Relaxed structures: Sr2PdGa10

In Sr2PdGa10, one Sr atom in 4 was replaced by Na, K or Ba. All runs used one cell of 26 atoms, in which the atoms and the lattice relaxed.

Sr2PdGa10 (I4/mmm), relaxed in HSE06:
{"group": "I4/mmm", "cell": {"a": 4.382, "c": 27.333}, "sites": [["Ga", "4d", 0, 0.5, 0.25], ["Ga", "4e", 0, 0, 0.3042], ["Ga", "4e", 0, 0, 0.3962], ["Ga", "8g", 0, 0.5, 0.0501], ["Pd", "2a", 0, 0, 0], ["Sr", "4e", 0, 0, 0.1459]]}

Sr2PdGa10 (I4/mmm), relaxed in HSE12:
{"group": "I4/mmm", "cell": {"a": 4.369, "c": 27.315}, "sites": [["Ga", "4d", 0, 0.5, 0.25], ["Ga", "4e", 0, 0, 0.3042], ["Ga", "4e", 0, 0, 0.3961], ["Ga", "8g", 0, 0.5, 0.0501], ["Pd", "2a", 0, 0, 0], ["Sr", "4e", 0, 0, 0.146]]}

Na substituting for Sr in Sr2PdGa10 (I4/mmm), 1 in 4, relaxed in r2SCAN:
26
Lattice="-4.362 4.362 0 -4.3604 -4.3604 0 -2.1802 -2.1802 13.5176" pbc="T T T"
Pd -4.361 0.001 0.021
Ga -4.361 -2.212 1.381
Ga -6.574 0.001 1.381
Ga -2.148 0.001 1.381
Ga -4.361 2.214 1.381
Ga -6.541 -2.179 2.814
Ga -2.18 -2.18 2.813
Na -4.36 -4.36 3.989
Sr -4.361 0.001 3.989
Ga -6.541 -2.179 5.3
Ga -2.18 -2.18 5.298
Ga -6.527 -4.361 6.746
Ga -8.723 -2.165 6.746
Ga -4.359 -2.194 6.746
Ga -6.556 0.003 6.746
Ga -4.36 -4.36 8.223
Ga -4.361 0.001 8.203
Sr -6.541 -2.179 9.512
Sr -2.18 -2.18 9.539
Ga -4.36 -4.36 10.718
Ga -4.361 0.001 10.707
Ga -6.545 -4.341 12.158
Ga -8.703 -2.183 12.158
Ga -4.38 -2.176 12.158
Ga -6.538 -0.018 12.158
Pd -2.18 -2.18 13.466

Na substituting for Sr in Sr2PdGa10 (I4/mmm), 1 in 4, relaxed in PBEsol (doubtful: it relaxed to a cell whose proportions differ from the given one's by over 8%):
26
Lattice="-4.3283 4.3283 0 -4.3269 -4.3269 0 -2.1634 -2.1634 13.5261" pbc="T T T"
Pd -4.328 0.001 0.009
Ga -4.326 -2.187 1.382
Ga -6.515 0.002 1.382
Ga -2.14 -0.001 1.382
Ga -4.329 2.189 1.382
Ga -6.491 -2.163 2.825
Ga -2.163 -2.163 2.827
Na -4.327 -4.327 3.994
Sr -4.328 0.001 3.982
Ga -6.491 -2.163 5.298
Ga -2.163 -2.163 5.299
Ga -6.482 -4.327 6.756
Ga -8.655 -2.153 6.756
Ga -4.327 -2.172 6.756
Ga -6.501 0.002 6.756
Ga -4.327 -4.327 8.235
Ga -4.328 0.001 8.22
Sr -6.491 -2.163 9.531
Sr -2.163 -2.163 9.558
Ga -4.327 -4.327 10.708
Ga -4.328 0.001 10.702
Ga -6.494 -4.311 12.156
Ga -8.639 -2.166 12.156
Ga -4.343 -2.16 12.156
Ga -6.488 -0.014 12.156
Pd -2.163 -2.163 13.478

Na substituting for Sr in Sr2PdGa10 (I4/mmm), 1 in 4, relaxed in HSE06:
26
Lattice="-4.3711 4.3711 0 -4.3698 -4.3698 0 -2.1849 -2.1849 13.6635" pbc="T T T"
Pd -4.37 0.001 0.008
Ga -4.371 -2.21 1.388
Ga -6.581 0 1.388
Ga -2.16 0.001 1.388
Ga -4.37 2.212 1.388
Ga -6.555 -2.184 2.848
Ga -2.185 -2.185 2.847
Na -4.37 -4.37 4.03
Sr -4.37 0.001 4.028
Ga -6.555 -2.184 5.35
Ga -2.185 -2.185 5.347
Ga -6.544 -4.371 6.821
Ga -8.742 -2.173 6.821
Ga -4.369 -2.195 6.821
Ga -6.566 0.002 6.821
Ga -4.37 -4.37 8.318
Ga -4.37 0.001 8.305
Sr -6.555 -2.184 9.623
Sr -2.185 -2.185 9.646
Ga -4.37 -4.37 10.825
Ga -4.37 0.001 10.819
Ga -6.558 -4.355 12.294
Ga -8.726 -2.187 12.294
Ga -4.385 -2.181 12.294
Ga -6.552 -0.014 12.294
Pd -2.185 -2.185 13.618

Na substituting for Sr in Sr2PdGa10 (I4/mmm), 1 in 4, relaxed in HSE12:
26
Lattice="-4.3618 4.3618 0 -4.3606 -4.3606 0 -2.1803 -2.1803 13.6391" pbc="T T T"
Pd -4.361 0.001 0.008
Ga -4.361 -2.206 1.385
Ga -6.568 0.001 1.385
Ga -2.155 0.001 1.385
Ga -4.361 2.207 1.385
Ga -6.541 -2.18 2.843
Ga -2.18 -2.18 2.842
Na -4.361 -4.361 4.024
Sr -4.361 0.001 4.026
Ga -6.541 -2.18 5.339
Ga -2.18 -2.18 5.339
Ga -6.529 -4.361 6.81
Ga -8.723 -2.168 6.81
Ga -4.36 -2.192 6.81
Ga -6.553 0.002 6.81
Ga -4.361 -4.361 8.304
Ga -4.361 0.001 8.289
Sr -6.541 -2.18 9.604
Sr -2.18 -2.18 9.624
Ga -4.361 -4.361 10.805
Ga -4.361 0.001 10.798
Ga -6.545 -4.345 12.272
Ga -8.707 -2.183 12.272
Ga -4.376 -2.176 12.272
Ga -6.538 -0.014 12.272
Pd -2.18 -2.18 13.593

K substituting for Sr in Sr2PdGa10 (I4/mmm), 1 in 4, relaxed in r2SCAN:
26
Lattice="-4.3879 4.3879 0 -4.3869 -4.3869 0 -2.1934 -2.1934 13.5141" pbc="T T T"
Pd -4.387 0.001 0.003
Ga -4.387 -2.214 1.358
Ga -6.602 0.001 1.358
Ga -2.173 0 1.358
Ga -4.388 2.215 1.358
Ga -6.581 -2.193 2.786
Ga -2.193 -2.193 2.787
K -4.387 -4.387 4.024
Sr -4.387 0.001 3.976
Ga -6.581 -2.193 5.312
Ga -2.193 -2.193 5.312
Ga -6.575 -4.387 6.76
Ga -8.775 -2.187 6.76
Ga -4.387 -2.199 6.76
Ga -6.587 0.001 6.76
Ga -4.387 -4.387 8.223
Ga -4.387 0.001 8.21
Sr -6.581 -2.193 9.526
Sr -2.193 -2.193 9.542
Ga -4.387 -4.387 10.72
Ga -4.387 0.001 10.715
Ga -6.582 -4.372 12.153
Ga -8.76 -2.194 12.153
Ga -4.401 -2.192 12.153
Ga -6.58 -0.013 12.153
Pd -2.193 -2.193 13.465

K substituting for Sr in Sr2PdGa10 (I4/mmm), 1 in 4, relaxed in PBEsol (doubtful: it relaxed to a cell whose proportions differ from the given one's by over 8%):
26
Lattice="-4.3559 4.3559 0 -4.3548 -4.3548 0 -2.1774 -2.1774 13.4962" pbc="T T T"
Pd -4.355 0.001 0
Ga -4.354 -2.195 1.361
Ga -6.551 0.002 1.361
Ga -2.16 0 1.361
Ga -4.356 2.196 1.361
Ga -6.533 -2.177 2.794
Ga -2.177 -2.177 2.796
K -4.355 -4.355 4.015
Sr -4.355 0.001 3.963
Ga -6.533 -2.177 5.3
Ga -2.177 -2.177 5.3
Ga -6.529 -4.355 6.754
Ga -8.711 -2.174 6.754
Ga -4.355 -2.18 6.754
Ga -6.536 0.001 6.754
Ga -4.355 -4.355 8.217
Ga -4.355 0.001 8.206
Sr -6.533 -2.177 9.522
Sr -2.177 -2.177 9.538
Ga -4.355 -4.355 10.693
Ga -4.355 0.001 10.688
Ga -6.534 -4.342 12.128
Ga -8.698 -2.178 12.128
Ga -4.368 -2.176 12.128
Ga -6.532 -0.012 12.128
Pd -2.177 -2.177 13.448

K substituting for Sr in Sr2PdGa10 (I4/mmm), 1 in 4, relaxed in HSE06:
26
Lattice="-4.3972 4.3972 0 -4.396 -4.396 0 -2.198 -2.198 13.6545" pbc="T T T"
Ga -4.396 -2.215 1.366
Ga -6.613 0.001 1.366
Ga -2.181 0 1.366
Ga -4.397 2.217 1.366
Ga -6.595 -2.197 2.82
Ga -2.198 -2.198 2.821
Sr -4.397 0.001 4.014
K -4.396 -4.396 4.062
Ga -6.595 -2.197 5.359
Ga -2.198 -2.198 5.36
Ga -6.589 -4.396 6.832
Ga -8.793 -2.191 6.832
Ga -4.396 -2.203 6.832
Ga -6.6 0.001 6.832
Ga -4.396 -4.396 8.318
Ga -4.397 0.001 8.304
Sr -6.595 -2.197 9.629
Sr -2.198 -2.198 9.643
Ga -4.396 -4.396 10.824
Ga -4.397 0.001 10.82
Ga -6.596 -4.383 12.285
Ga -8.78 -2.198 12.285
Ga -4.409 -2.196 12.285
Ga -6.594 -0.012 12.285
Pd -2.198 -2.198 13.607
Pd -6.595 -2.197 13.651

K substituting for Sr in Sr2PdGa10 (I4/mmm), 1 in 4, relaxed in HSE12:
26
Lattice="-4.3861 4.3861 0 -4.3849 -4.3849 0 -2.1924 -2.1924 13.6346" pbc="T T T"
Pd -4.385 0.001 0
Ga -4.385 -2.212 1.365
Ga -6.598 0.001 1.365
Ga -2.173 0 1.365
Ga -4.386 2.213 1.365
Ga -6.578 -2.192 2.818
Ga -2.192 -2.192 2.818
Sr -4.385 0.001 4.013
K -4.385 -4.385 4.059
Ga -6.578 -2.192 5.352
Ga -2.192 -2.192 5.352
Ga -6.571 -4.385 6.822
Ga -8.771 -2.185 6.822
Ga -4.385 -2.199 6.822
Ga -6.585 0.001 6.822
Ga -4.385 -4.385 8.305
Ga -4.385 0.001 8.291
Sr -6.578 -2.192 9.611
Sr -2.192 -2.192 9.624
Ga -4.385 -4.385 10.807
Ga -4.385 0.001 10.802
Ga -6.579 -4.37 12.267
Ga -8.756 -2.193 12.267
Ga -4.399 -2.191 12.267
Ga -6.577 -0.013 12.267
Pd -2.192 -2.192 13.585

Ba substituting for Sr in Sr2PdGa10 (I4/mmm), 1 in 4, relaxed in r2SCAN:
26
Lattice="-4.4133 4.4133 0 -4.4122 -4.4122 0 -2.2061 -2.2061 13.4972" pbc="T T T"
Ga -4.412 -2.201 1.334
Ga -6.614 0.001 1.334
Ga -2.211 0 1.334
Ga -4.413 2.202 1.334
Ga -6.619 -2.206 2.766
Ga -2.206 -2.206 2.766
Sr -4.413 0.001 3.939
Ba -4.412 -4.412 3.988
Ga -6.619 -2.206 5.318
Ga -2.206 -2.206 5.318
Ga -4.413 -2.196 6.766
Ga -6.609 0.001 6.766
Ga -2.216 0 6.766
Ga -4.413 2.197 6.766
Ga -4.412 -4.412 8.201
Ga -4.413 0.001 8.212
Sr -6.619 -2.206 9.557
Sr -2.206 -2.206 9.553
Ga -4.412 -4.412 10.707
Ga -4.413 0.001 10.716
Ga -6.616 -4.412 12.137
Ga -8.825 -2.203 12.137
Ga -4.413 -2.208 12.137
Ga -6.622 0.001 12.137
Pd -6.619 -2.206 13.485
Pd -2.206 -2.206 13.487

Ba substituting for Sr in Sr2PdGa10 (I4/mmm), 1 in 4, relaxed in PBEsol (doubtful: it relaxed to a cell whose proportions differ from the given one's by over 8%):
26
Lattice="-4.3703 4.3703 0 -4.3706 -4.3706 0 -2.1853 -2.1853 13.4832" pbc="T T T"
Ga -4.371 -2.182 1.344
Ga -6.553 0 1.344
Ga -2.188 0 1.344
Ga -4.37 2.182 1.344
Ga -6.556 -2.185 2.786
Ga -2.185 -2.185 2.785
Sr -4.37 0 3.931
Ba -4.371 -4.371 3.979
Ga -6.556 -2.185 5.303
Ga -2.185 -2.185 5.302
Ga -4.371 -2.178 6.758
Ga -6.548 0 6.758
Ga -2.193 0 6.758
Ga -4.37 2.178 6.758
Ga -4.371 -4.371 8.195
Ga -4.37 0 8.203
Sr -2.185 -2.185 9.549
Sr -6.556 -2.185 9.554
Ga -4.371 -4.371 10.678
Ga -4.37 0 10.683
Ga -6.554 -4.37 12.116
Ga -8.741 -2.184 12.116
Ga -4.371 -2.187 12.116
Ga -6.557 -0.001 12.116
Pd -6.556 -2.185 13.473
Pd -2.185 -2.185 13.473

Ba substituting for Sr in Sr2PdGa10 (I4/mmm), 1 in 4, relaxed in HSE06:
26
Lattice="-4.4103 4.4103 0 -4.4101 -4.4101 0 -2.205 -2.205 13.6603" pbc="T T T"
Ga -4.41 -2.201 1.35
Ga -6.611 0 1.35
Ga -2.209 0 1.35
Ga -4.41 2.201 1.35
Ga -6.615 -2.205 2.811
Ga -2.205 -2.205 2.811
Ba -4.41 -4.41 4.022
Sr -4.41 0 3.971
Ga -6.615 -2.205 5.365
Ga -2.205 -2.205 5.365
Ga -4.411 -2.198 6.845
Ga -6.608 0 6.845
Ga -2.212 0.001 6.845
Ga -4.41 2.198 6.845
Ga -4.41 -4.41 8.311
Ga -4.41 0 8.318
Sr -6.615 -2.205 9.685
Sr -2.205 -2.205 9.679
Ga -4.41 -4.41 10.829
Ga -4.41 0 10.834
Ga -6.614 -4.41 12.291
Ga -8.82 -2.203 12.291
Ga -4.41 -2.207 12.291
Ga -6.617 0 12.291
Pd -6.615 -2.205 13.649
Pd -2.205 -2.205 13.654

Ba substituting for Sr in Sr2PdGa10 (I4/mmm), 1 in 4, relaxed in HSE12:
26
Lattice="-4.398 4.398 0 -4.3977 -4.3977 0 -2.1989 -2.1989 13.6456" pbc="T T T"
Ga -4.398 -2.198 1.347
Ga -6.596 0 1.347
Ga -2.2 0 1.347
Ga -4.398 2.198 1.347
Ga -6.597 -2.199 2.81
Ga -2.199 -2.199 2.81
Ba -4.398 -4.398 4.018
Sr -4.398 0 3.967
Ga -6.597 -2.199 5.359
Ga -2.199 -2.199 5.36
Ga -4.398 -2.193 6.839
Ga -6.591 0 6.839
Ga -2.205 0.001 6.839
Ga -4.397 2.193 6.839
Ga -4.398 -4.398 8.305
Ga -4.398 0 8.309
Sr -6.597 -2.199 9.674
Sr -2.199 -2.199 9.67
Ga -4.398 -4.398 10.816
Ga -4.398 0 10.819
Ga -6.595 -4.394 12.277
Ga -8.792 -2.197 12.277
Ga -4.401 -2.2 12.277
Ga -6.598 -0.003 12.277
Pd -6.597 -2.199 13.641
Pd -2.199 -2.199 13.632
